Relaxed structures from a DFT study of the etch step (*O)3SiF + HCl(g) → (*O)2SiClF + *OH (HCl breaking the Si-O back bond) on amorphous SiO2 with 1.4 free OH per nm²

They can include metastable forms, forms that only their symmetry keeps from distorting, and reference structures, such as a clean host or a free molecule. Many lattices were held, and may come from another functional. Learned potentials proposed many of the starting structures, and made any amorphous part.

A slab (1 Cl, 1 F, 8 H, 57 O and 29 Si atoms), relaxed in r2SCAN+rVV10 with the first 34 atoms held:
96
Lattice="12.0481 0 0 -0.1842 12.0409 0 0 0 25" pbc="T T F"
H 6.495 8.504 6
H 1.397 2.37 6.221
H 5.891 4.253 6.189
H 11.44 11.547 6.235
O 0.269 11.591 6.618
O 0.771 2.226 6.933
O 8.161 3.645 7.092
H 10.633 4.226 7.212
Si 6.606 3.958 7.436
Si 6.571 8.685 7.449
Si 0.771 0.764 7.654
O 7.192 10.182 7.744
H 2.94 4.14 7.884
Si 9.444 3.98 8.027
O 5.941 2.668 8.148
O 7.549 7.546 8.092
O 5.076 8.57 8.086
O 2.237 0.405 8.21
O 6.488 5.182 8.481
O 9.145 0.083 8.704
O 11.695 0.874 8.784
O 9.067 5.368 8.81
O 3.884 10.753 8.875
O 9.703 2.679 8.951
Si 7.654 6.183 8.968
Si 7.948 10.878 9.001
Si 3.326 0.06 9.347
Si 10.2 1.178 9.301
Si 4.285 9.267 9.312
O 8.806 9.659 9.647
O 2.968 8.441 9.835
O 6.863 11.426 10.101
O 5.329 9.28 10.562
O 2.308 11.819 10.685
Si 2.946 4.308 9.371
O 4.47 1.154 9.648
Si 5.322 2.518 9.627
O 2.96 5.896 9.595
O 4.321 3.72 9.994
O 1.723 3.657 10.238
O 7.322 6.414 10.533
O 6.573 2.631 10.64
Si 2.826 7.074 10.667
O 10.474 1.095 10.874
Si 9.127 9.479 11.291
O 1.406 6.942 11.44
O 9.129 3.249 11.541
Si 7.713 2.486 11.747
O 4.089 7.126 11.696
Si 7.1 11.597 11.673
O 8.136 0.917 11.836
Si 1.317 3.374 11.797
O 8.969 7.933 11.772
O 10.551 10.058 11.828
Si 10.429 2.321 11.925
O 11.757 3.217 11.881
Si 5.036 8.436 11.941
Si 7.651 6.992 12.003
O 7.983 10.317 12.083
Si 2.035 0.32 12.162
O 2.021 1.964 12.242
O 6.435 7.927 12.54
O 0.353 11.838 12.522
O 5.818 11.876 12.627
O 1.685 4.695 12.727
Si 1.09 6.235 12.874
O 4.272 9.447 12.908
O 7.785 5.807 13.099
Si 11.36 10.721 13.095
O 7.167 2.885 13.182
O 11.549 6.089 13.236
O 2.918 11.766 13.237
O 10.211 1.623 13.347
O 0.236 9.575 13.784
Si 3.694 10.525 13.948
O 1.676 7.294 13.976
Si 9.337 0.555 14.237
O 10.276 11.37 14.182
O 7.733 11.694 14.304
Si 6.116 12.04 14.255
Si 7.929 5.4 14.689
Si 10.774 6.137 14.659
Si 1.337 8.748 14.666
Si 7.358 2.545 14.76
O 9.541 5.127 14.796
O 2.642 9.698 14.85
O 4.95 11.079 14.853
O 6.15 1.454 14.981
Cl 9.999 8 14.978
O 8.732 1.771 15.225
O 7.259 4.049 15.333
H 7.47 7.459 15.414
O 7.29 6.542 15.631
F 11.807 5.766 15.784
O 0.804 8.389 16.148
H 0.725 9.104 16.782

A slab (1 Cl, 1 F, 8 H, 57 O and 29 Si atoms), relaxed in r2SCAN+rVV10 with the first 34 atoms held:
96
Lattice="12.0481 0 0 -0.1842 12.0409 0 0 0 25" pbc="T T F"
H 6.495 8.504 6
H 1.397 2.37 6.221
H 5.891 4.253 6.189
H 11.44 11.547 6.235
O 0.269 11.591 6.618
O 0.771 2.226 6.933
O 8.161 3.645 7.092
H 10.633 4.226 7.212
Si 6.606 3.958 7.436
Si 6.571 8.685 7.449
Si 0.771 0.764 7.654
O 7.192 10.182 7.744
H 2.94 4.14 7.884
Si 9.444 3.98 8.027
O 5.941 2.668 8.148
O 7.549 7.546 8.092
O 5.076 8.57 8.086
O 2.237 0.405 8.21
O 6.488 5.182 8.481
O 9.145 0.083 8.704
O 11.695 0.874 8.784
O 9.067 5.368 8.81
O 3.884 10.753 8.875
O 9.703 2.679 8.951
Si 7.654 6.183 8.968
Si 7.948 10.878 9.001
Si 3.326 0.06 9.347
Si 10.2 1.178 9.301
Si 4.285 9.267 9.312
O 8.806 9.659 9.647
O 2.968 8.441 9.835
O 6.863 11.426 10.101
O 5.329 9.28 10.562
O 2.308 11.819 10.685
Si 2.971 4.295 9.355
O 3.073 5.888 9.519
Si 5.338 2.509 9.635
O 4.489 1.139 9.651
O 4.323 3.694 10.006
O 1.731 3.66 10.208
O 7.393 6.409 10.553
Si 2.869 7.041 10.603
O 6.585 2.668 10.651
O 10.466 1.078 10.869
O 1.411 6.802 11.277
Si 9.11 9.537 11.279
O 9.17 3.256 11.532
O 4.1 7.123 11.67
O 10.525 10.177 11.73
Si 7.07 11.632 11.681
O 8.107 0.95 11.837
Si 7.733 2.529 11.756
Si 1.366 3.322 11.769
O 9.019 8.004 11.789
Si 10.451 2.301 11.921
O 11.807 3.159 11.889
Si 7.742 7.015 12.011
Si 5.051 8.424 11.957
O 7.953 10.345 12.088
Si 2.032 0.301 12.162
O 2.108 1.938 12.206
O 6.458 7.875 12.531
O 0.315 11.922 12.497
O 5.792 11.929 12.645
O 1.781 4.628 12.686
Si 1.212 6.166 12.758
O 4.315 9.389 13.015
Si 11.336 10.774 13.014
O 8.077 5.903 13.143
O 7.231 2.98 13.198
O 10.181 1.597 13.327
O 11.737 6.107 13.337
O 2.826 11.643 13.256
O 0.219 9.56 13.559
O 1.933 7.304 13.696
Si 3.613 10.444 14.024
Si 9.338 0.529 14.249
O 10.263 11.335 14.154
Si 6.263 0.089 14.28
O 7.698 11.721 14.317
Si 1.2 8.59 14.414
Si 7.543 2.65 14.761
Si 8.24 5.693 14.765
Si 11.371 6.389 14.906
O 2.47 9.562 14.867
O 4.86 11.173 14.865
O 6.257 1.583 14.988
O 9.786 6.17 15.114
O 8.822 1.747 15.268
O 7.852 4.176 15.285
H 7.166 7.563 15.369
O 0.073 7.788 15.361
Cl 0.767 2.042 15.482
O 7.213 6.63 15.587
H 0.399 3.261 15.66
F 0.019 5.251 15.778

A slab (1 Cl, 1 F, 8 H, 57 O and 29 Si atoms), relaxed in r2SCAN+rVV10 with the first 34 atoms held:
96
Lattice="12.0481 0 0 -0.1842 12.0409 0 0 0 25" pbc="T T F"
H 6.495 8.504 6
H 1.397 2.37 6.221
H 5.891 4.253 6.189
H 11.44 11.547 6.235
O 0.269 11.591 6.618
O 0.771 2.226 6.933
O 8.161 3.645 7.092
H 10.633 4.226 7.212
Si 6.606 3.958 7.436
Si 6.571 8.685 7.449
Si 0.771 0.764 7.654
O 7.192 10.182 7.744
H 2.94 4.14 7.884
Si 9.444 3.98 8.027
O 5.941 2.668 8.148
O 7.549 7.546 8.092
O 5.076 8.57 8.086
O 2.237 0.405 8.21
O 6.488 5.182 8.481
O 9.145 0.083 8.704
O 11.695 0.874 8.784
O 9.067 5.368 8.81
O 3.884 10.753 8.875
O 9.703 2.679 8.951
Si 7.654 6.183 8.968
Si 7.948 10.878 9.001
Si 3.326 0.06 9.347
Si 10.2 1.178 9.301
Si 4.285 9.267 9.312
O 8.806 9.659 9.647
O 2.968 8.441 9.835
O 6.863 11.426 10.101
O 5.329 9.28 10.562
O 2.308 11.819 10.685
Si 2.981 4.29 9.354
O 3.066 5.884 9.52
Si 5.342 2.504 9.634
O 4.484 1.142 9.652
O 4.337 3.698 10.008
O 1.746 3.635 10.2
O 6.6 2.637 10.638
O 7.399 6.401 10.556
Si 2.869 7.04 10.6
O 10.461 1.076 10.871
O 1.411 6.807 11.276
Si 9.105 9.523 11.277
O 9.168 3.246 11.543
O 4.097 7.117 11.667
O 10.524 10.165 11.715
Si 7.068 11.621 11.684
Si 7.733 2.516 11.758
Si 1.372 3.315 11.759
O 9.018 7.993 11.791
O 8.114 0.936 11.87
Si 10.456 2.299 11.924
O 11.812 3.161 11.874
Si 7.737 7.006 12.022
Si 5.05 8.419 11.955
O 7.952 10.335 12.086
Si 2.028 0.292 12.161
O 2.097 1.931 12.229
O 6.454 7.873 12.519
O 0.309 11.913 12.489
O 5.782 11.917 12.638
O 1.795 4.624 12.669
Si 1.215 6.156 12.748
O 4.295 9.381 13.005
Si 11.322 10.771 12.999
O 7.198 2.981 13.181
O 8.063 5.895 13.16
O 10.216 1.601 13.34
O 11.74 6.087 13.319
O 2.815 11.633 13.259
O 0.199 9.558 13.565
O 1.916 7.292 13.706
Si 3.604 10.431 14.022
O 10.244 11.336 14.127
Si 9.316 0.53 14.224
Si 6.249 0.077 14.274
O 7.683 11.715 14.314
Si 1.186 8.584 14.406
Si 7.506 2.653 14.745
Si 8.249 5.69 14.781
Si 11.395 6.329 14.896
O 2.454 9.553 14.865
O 4.846 11.164 14.862
O 6.23 1.577 14.973
O 9.818 6.092 15.116
O 8.795 1.757 15.232
O 7.792 4.178 15.274
O 0.03 7.785 15.348
O 7.318 6.703 15.619
F 0.098 5.242 15.76
H 7.74 7.513 15.932
H 10.507 8.785 16.17
Cl 9.401 9.216 16.687

A slab (1 Cl, 1 F, 8 H, 57 O and 29 Si atoms), relaxed in r2SCAN+rVV10 with the first 34 atoms held:
96
Lattice="12.0481 0 0 -0.1842 12.0409 0 0 0 25" pbc="T T F"
H 6.495 8.504 6
H 1.397 2.37 6.221
H 5.891 4.253 6.189
H 11.44 11.547 6.235
O 0.269 11.591 6.618
O 0.771 2.226 6.933
O 8.161 3.645 7.092
H 10.633 4.226 7.212
Si 6.606 3.958 7.436
Si 6.571 8.685 7.449
Si 0.771 0.764 7.654
O 7.192 10.182 7.744
H 2.94 4.14 7.884
Si 9.444 3.98 8.027
O 5.941 2.668 8.148
O 7.549 7.546 8.092
O 5.076 8.57 8.086
O 2.237 0.405 8.21
O 6.488 5.182 8.481
O 9.145 0.083 8.704
O 11.695 0.874 8.784
O 9.067 5.368 8.81
O 3.884 10.753 8.875
O 9.703 2.679 8.951
Si 7.654 6.183 8.968
Si 7.948 10.878 9.001
Si 3.326 0.06 9.347
Si 10.2 1.178 9.301
Si 4.285 9.267 9.312
O 8.806 9.659 9.647
O 2.968 8.441 9.835
O 6.863 11.426 10.101
O 5.329 9.28 10.562
O 2.308 11.819 10.685
Si 2.98 4.29 9.354
O 3.065 5.884 9.521
Si 5.341 2.505 9.634
O 4.484 1.142 9.652
O 4.336 3.698 10.008
O 1.745 3.636 10.2
O 6.599 2.639 10.638
O 7.4 6.401 10.556
Si 2.869 7.04 10.601
O 10.46 1.076 10.871
O 1.411 6.809 11.279
Si 9.106 9.524 11.277
O 9.168 3.247 11.544
O 4.097 7.118 11.668
O 10.525 10.167 11.713
Si 7.068 11.621 11.684
Si 7.732 2.518 11.759
Si 1.37 3.316 11.76
O 9.018 7.994 11.792
O 8.113 0.938 11.869
Si 10.455 2.298 11.924
O 11.811 3.16 11.874
Si 7.738 7.007 12.022
Si 5.05 8.419 11.956
O 7.953 10.336 12.087
Si 2.029 0.293 12.161
O 2.097 1.933 12.228
O 6.454 7.874 12.519
O 0.309 11.917 12.488
O 5.784 11.916 12.64
O 1.792 4.624 12.67
Si 1.213 6.157 12.751
O 4.296 9.381 13.007
Si 11.324 10.772 12.997
O 7.198 2.982 13.183
O 8.063 5.897 13.16
O 10.216 1.599 13.339
O 11.738 6.09 13.322
O 2.816 11.635 13.258
O 0.204 9.56 13.558
O 1.915 7.292 13.709
Si 3.604 10.432 14.022
O 10.247 11.334 14.128
Si 9.319 0.529 14.225
Si 6.252 0.076 14.276
O 7.685 11.714 14.316
Si 1.185 8.587 14.406
Si 7.511 2.653 14.746
Si 8.247 5.692 14.782
Si 11.391 6.339 14.898
O 2.454 9.555 14.865
O 4.846 11.165 14.863
O 6.234 1.576 14.976
O 9.813 6.107 15.118
O 8.799 1.756 15.233
O 7.798 4.178 15.275
O 0.026 7.795 15.347
O 7.305 6.696 15.62
F 0.092 5.252 15.765
H 7.713 7.518 15.918
H 10.432 8.819 16.151
Cl 9.32 9.242 16.657

A slab (1 Cl, 1 F, 8 H, 57 O and 29 Si atoms), relaxed in r2SCAN+rVV10 with the first 34 atoms held:
96
Lattice="12.0481 0 0 -0.1842 12.0409 0 0 0 25" pbc="T T F"
H 6.495 8.504 6
H 1.397 2.37 6.221
H 5.891 4.253 6.189
H 11.44 11.547 6.235
O 0.269 11.591 6.618
O 0.771 2.226 6.933
O 8.161 3.645 7.092
H 10.633 4.226 7.212
Si 6.606 3.958 7.436
Si 6.571 8.685 7.449
Si 0.771 0.764 7.654
O 7.192 10.182 7.744
H 2.94 4.14 7.884
Si 9.444 3.98 8.027
O 5.941 2.668 8.148
O 7.549 7.546 8.092
O 5.076 8.57 8.086
O 2.237 0.405 8.21
O 6.488 5.182 8.481
O 9.145 0.083 8.704
O 11.695 0.874 8.784
O 9.067 5.368 8.81
O 3.884 10.753 8.875
O 9.703 2.679 8.951
Si 7.654 6.183 8.968
Si 7.948 10.878 9.001
Si 3.326 0.06 9.347
Si 10.2 1.178 9.301
Si 4.285 9.267 9.312
O 8.806 9.659 9.647
O 2.968 8.441 9.835
O 6.863 11.426 10.101
O 5.329 9.28 10.562
O 2.308 11.819 10.685
Si 2.944 4.309 9.372
O 4.47 1.155 9.648
Si 5.322 2.519 9.628
O 2.956 5.897 9.599
O 4.319 3.72 9.993
O 1.721 3.66 10.241
O 7.319 6.411 10.533
O 6.57 2.637 10.643
Si 2.827 7.076 10.669
O 10.476 1.095 10.873
Si 9.129 9.481 11.29
O 1.407 6.948 11.446
O 9.129 3.25 11.541
Si 7.713 2.486 11.747
O 4.089 7.128 11.698
Si 7.101 11.598 11.673
O 8.136 0.919 11.829
Si 1.315 3.374 11.799
O 8.968 7.933 11.766
O 10.553 10.056 11.828
Si 10.428 2.319 11.926
O 11.755 3.218 11.885
Si 5.036 8.439 11.943
Si 7.65 6.993 12
O 7.983 10.317 12.082
Si 2.036 0.32 12.163
O 2.02 1.965 12.241
O 6.435 7.925 12.541
O 0.355 11.837 12.523
O 5.82 11.88 12.627
O 1.677 4.696 12.731
Si 1.093 6.24 12.878
O 4.277 9.451 12.91
O 7.79 5.809 13.099
Si 11.365 10.718 13.098
O 7.172 2.885 13.184
O 11.547 6.098 13.24
O 2.922 11.767 13.236
O 10.209 1.623 13.348
O 0.241 9.566 13.776
O 1.677 7.286 13.991
Si 3.692 10.525 13.953
Si 9.342 0.552 14.243
O 10.278 11.368 14.179
O 7.736 11.695 14.302
Si 6.117 12.039 14.256
Si 10.733 6.203 14.63
Si 7.917 5.406 14.692
Si 1.333 8.753 14.682
Si 7.364 2.541 14.762
O 9.537 5.163 14.818
O 2.642 9.694 14.845
Cl 9.947 8.06 14.91
O 4.952 11.079 14.854
O 6.154 1.454 14.982
O 8.738 1.769 15.231
O 7.268 4.047 15.335
H 7.38 7.464 15.375
O 7.261 6.545 15.623
F 11.765 5.938 15.81
O 0.808 8.526 16.186
H 0.542 7.643 16.455

A slab (1 Cl, 1 F, 8 H, 57 O and 29 Si atoms), relaxed in r2SCAN+rVV10 with the first 34 atoms held:
96
Lattice="12.0481 0 0 -0.1842 12.0409 0 0 0 25" pbc="T T F"
H 6.495 8.504 6
H 1.397 2.37 6.221
H 5.891 4.253 6.189
H 11.44 11.547 6.235
O 0.269 11.591 6.618
O 0.771 2.226 6.933
O 8.161 3.645 7.092
H 10.633 4.226 7.212
Si 6.606 3.958 7.436
Si 6.571 8.685 7.449
Si 0.771 0.764 7.654
O 7.192 10.182 7.744
H 2.94 4.14 7.884
Si 9.444 3.98 8.027
O 5.941 2.668 8.148
O 7.549 7.546 8.092
O 5.076 8.57 8.086
O 2.237 0.405 8.21
O 6.488 5.182 8.481
O 9.145 0.083 8.704
O 11.695 0.874 8.784
O 9.067 5.368 8.81
O 3.884 10.753 8.875
O 9.703 2.679 8.951
Si 7.654 6.183 8.968
Si 7.948 10.878 9.001
Si 3.326 0.06 9.347
Si 10.2 1.178 9.301
Si 4.285 9.267 9.312
O 8.806 9.659 9.647
O 2.968 8.441 9.835
O 6.863 11.426 10.101
O 5.329 9.28 10.562
O 2.308 11.819 10.685
Si 2.94 4.309 9.371
O 4.47 1.155 9.649
Si 5.32 2.522 9.628
O 2.95 5.897 9.598
O 4.315 3.721 9.992
O 1.718 3.657 10.239
O 7.326 6.409 10.534
O 6.563 2.648 10.651
Si 2.824 7.076 10.668
O 10.476 1.094 10.874
Si 9.132 9.481 11.291
O 1.404 6.948 11.445
O 9.131 3.252 11.537
Si 7.713 2.49 11.746
O 4.085 7.127 11.699
Si 7.103 11.598 11.672
O 8.131 0.923 11.822
Si 1.316 3.371 11.798
O 8.972 7.934 11.766
O 10.558 10.056 11.829
Si 10.427 2.318 11.925
O 11.757 3.213 11.89
Si 5.035 8.437 11.942
Si 7.652 6.999 12.001
O 7.991 10.323 12.082
Si 2.038 0.319 12.164
O 2.025 1.964 12.242
O 6.433 7.925 12.53
O 0.356 11.839 12.523
O 5.823 11.876 12.629
O 1.681 4.694 12.73
Si 1.092 6.237 12.876
O 4.273 9.451 12.905
O 7.794 5.807 13.095
Si 11.37 10.716 13.098
O 7.191 2.888 13.193
O 11.547 6.086 13.238
O 2.921 11.765 13.239
O 10.199 1.624 13.347
O 0.25 9.568 13.777
O 1.674 7.283 13.991
Si 3.694 10.522 13.953
Si 9.348 0.547 14.247
O 10.288 11.369 14.184
O 7.742 11.697 14.299
Si 6.122 12.031 14.256
Si 10.734 6.209 14.628
Si 7.923 5.397 14.675
Si 1.338 8.752 14.683
Si 7.377 2.53 14.767
O 9.54 5.161 14.822
O 2.648 9.69 14.85
Cl 9.958 8.055 14.912
O 4.952 11.079 14.855
O 6.162 1.449 14.984
O 8.748 1.762 15.246
O 7.277 4.039 15.347
O 7.281 6.619 15.514
F 11.764 5.934 15.811
O 0.833 8.522 16.196
H 6.922 6.416 16.38
H 0.471 7.664 16.43

A slab (1 Cl, 1 F, 8 H, 57 O and 29 Si atoms), relaxed in r2SCAN+rVV10 with the first 34 atoms held:
96
Lattice="12.0481 0 0 -0.1842 12.0409 0 0 0 25" pbc="T T F"
H 6.495 8.504 6
H 1.397 2.37 6.221
H 5.891 4.253 6.189
H 11.44 11.547 6.235
O 0.269 11.591 6.618
O 0.771 2.226 6.933
O 8.161 3.645 7.092
H 10.633 4.226 7.212
Si 6.606 3.958 7.436
Si 6.571 8.685 7.449
Si 0.771 0.764 7.654
O 7.192 10.182 7.744
H 2.94 4.14 7.884
Si 9.444 3.98 8.027
O 5.941 2.668 8.148
O 7.549 7.546 8.092
O 5.076 8.57 8.086
O 2.237 0.405 8.21
O 6.488 5.182 8.481
O 9.145 0.083 8.704
O 11.695 0.874 8.784
O 9.067 5.368 8.81
O 3.884 10.753 8.875
O 9.703 2.679 8.951
Si 7.654 6.183 8.968
Si 7.948 10.878 9.001
Si 3.326 0.06 9.347
Si 10.2 1.178 9.301
Si 4.285 9.267 9.312
O 8.806 9.659 9.647
O 2.968 8.441 9.835
O 6.863 11.426 10.101
O 5.329 9.28 10.562
O 2.308 11.819 10.685
Si 2.944 4.309 9.371
O 4.471 1.154 9.649
Si 5.321 2.52 9.628
O 2.958 5.897 9.595
O 4.318 3.72 9.994
O 1.72 3.659 10.238
O 7.323 6.414 10.533
O 6.57 2.638 10.643
Si 2.826 7.074 10.667
O 10.476 1.096 10.873
Si 9.127 9.48 11.292
O 1.406 6.945 11.44
O 9.13 3.251 11.538
Si 7.714 2.488 11.745
O 4.088 7.127 11.697
Si 7.1 11.599 11.672
O 8.135 0.92 11.827
Si 1.317 3.375 11.798
O 8.969 7.935 11.773
O 10.551 10.06 11.83
Si 10.428 2.322 11.925
O 11.757 3.217 11.887
Si 5.036 8.436 11.941
Si 7.651 6.993 12.003
O 7.983 10.32 12.083
Si 2.036 0.322 12.162
O 2.023 1.966 12.241
O 6.435 7.927 12.54
O 0.354 11.84 12.523
O 5.819 11.88 12.626
O 1.685 4.697 12.727
Si 1.089 6.237 12.874
O 4.272 9.448 12.908
O 7.785 5.809 13.1
Si 11.361 10.722 13.097
O 7.175 2.883 13.184
O 11.549 6.09 13.236
O 2.919 11.767 13.237
O 10.205 1.625 13.346
O 0.238 9.576 13.784
Si 3.696 10.527 13.948
O 1.675 7.296 13.977
Si 9.339 0.556 14.242
O 10.28 11.372 14.186
Si 6.302 0.001 14.254
O 7.736 11.697 14.301
Si 7.93 5.4 14.69
Si 10.775 6.137 14.66
Si 1.339 8.75 14.668
Si 7.363 2.545 14.763
O 9.542 5.127 14.796
O 2.645 9.7 14.852
O 4.952 11.082 14.853
O 6.153 1.456 14.982
Cl 10.002 8 14.982
O 8.736 1.77 15.233
O 7.261 4.049 15.334
H 7.475 7.459 15.416
O 7.292 6.542 15.632
F 11.81 5.766 15.783
O 0.808 8.398 16.151
H 0.793 9.104 16.8

A slab (1 Cl, 1 F, 8 H, 57 O and 29 Si atoms), relaxed in r2SCAN+rVV10 with the first 34 atoms held:
96
Lattice="12.0481 0 0 -0.1842 12.0409 0 0 0 25" pbc="T T F"
H 6.495 8.504 6
H 1.397 2.37 6.221
H 5.891 4.253 6.189
H 11.44 11.547 6.236
O 0.269 11.59 6.618
O 0.771 2.226 6.933
O 8.161 3.645 7.092
H 10.634 4.226 7.212
Si 6.606 3.958 7.436
Si 6.571 8.685 7.449
Si 0.771 0.764 7.654
O 7.192 10.182 7.744
H 2.94 4.14 7.884
Si 9.444 3.98 8.027
O 5.941 2.668 8.148
O 7.549 7.546 8.092
O 5.076 8.57 8.086
O 2.237 0.405 8.21
O 6.488 5.182 8.481
O 9.145 0.083 8.704
O 11.695 0.874 8.784
O 9.067 5.368 8.81
O 3.884 10.753 8.875
O 9.703 2.679 8.951
Si 7.654 6.183 8.968
Si 7.948 10.878 9
Si 3.326 0.06 9.346
Si 10.2 1.178 9.301
Si 4.285 9.267 9.312
O 8.806 9.659 9.647
O 2.968 8.441 9.835
O 6.863 11.426 10.101
O 5.329 9.28 10.562
O 2.308 11.819 10.685
Si 2.951 4.313 9.372
Si 5.328 2.522 9.633
O 2.967 5.899 9.618
O 4.475 1.155 9.653
O 4.324 3.723 9.992
O 1.732 3.654 10.237
O 7.343 6.42 10.534
O 6.574 2.677 10.652
Si 2.825 7.082 10.683
O 10.482 1.073 10.863
Si 9.127 9.511 11.293
O 1.405 6.931 11.462
O 9.162 3.247 11.552
Si 7.727 2.511 11.747
O 4.079 7.157 11.723
Si 7.094 11.625 11.674
O 8.128 0.943 11.793
Si 1.329 3.357 11.792
O 8.992 7.966 11.782
O 10.543 10.101 11.827
Si 10.443 2.287 11.923
O 11.774 3.18 11.856
Si 7.697 7 11.993
Si 5.057 8.446 11.955
O 7.969 10.335 12.084
Si 2.045 0.309 12.169
O 2.032 1.952 12.243
O 6.451 7.892 12.547
O 0.382 11.803 12.57
O 5.832 11.934 12.649
O 1.7 4.673 12.735
Si 1.132 6.223 12.907
O 4.369 9.467 12.968
O 7.905 5.815 13.081
Si 11.363 10.697 13.121
O 7.215 2.92 13.195
O 2.956 11.772 13.22
O 10.22 1.507 13.296
O 11.612 6.073 13.368
O 0.182 9.483 13.765
O 1.753 7.283 13.985
Si 3.715 10.548 13.969
O 10.298 11.317 14.242
Si 6.32 0.07 14.279
Si 9.375 0.514 14.27
F 10.724 3.827 14.311
O 7.744 11.712 14.315
Si 10.928 5.353 14.644
Si 7.943 5.608 14.713
Si 1.325 8.734 14.663
Si 7.491 2.603 14.766
O 2.619 9.713 14.813
O 4.947 11.166 14.877
O 6.247 1.536 15.015
H 6.712 7.445 14.992
O 9.507 5.942 15.077
O 8.827 1.769 15.239
O 7.567 4.129 15.321
O 6.943 6.632 15.45
O 0.753 8.507 16.15
Cl 0.131 5.354 16.251
H 0.566 7.608 16.437
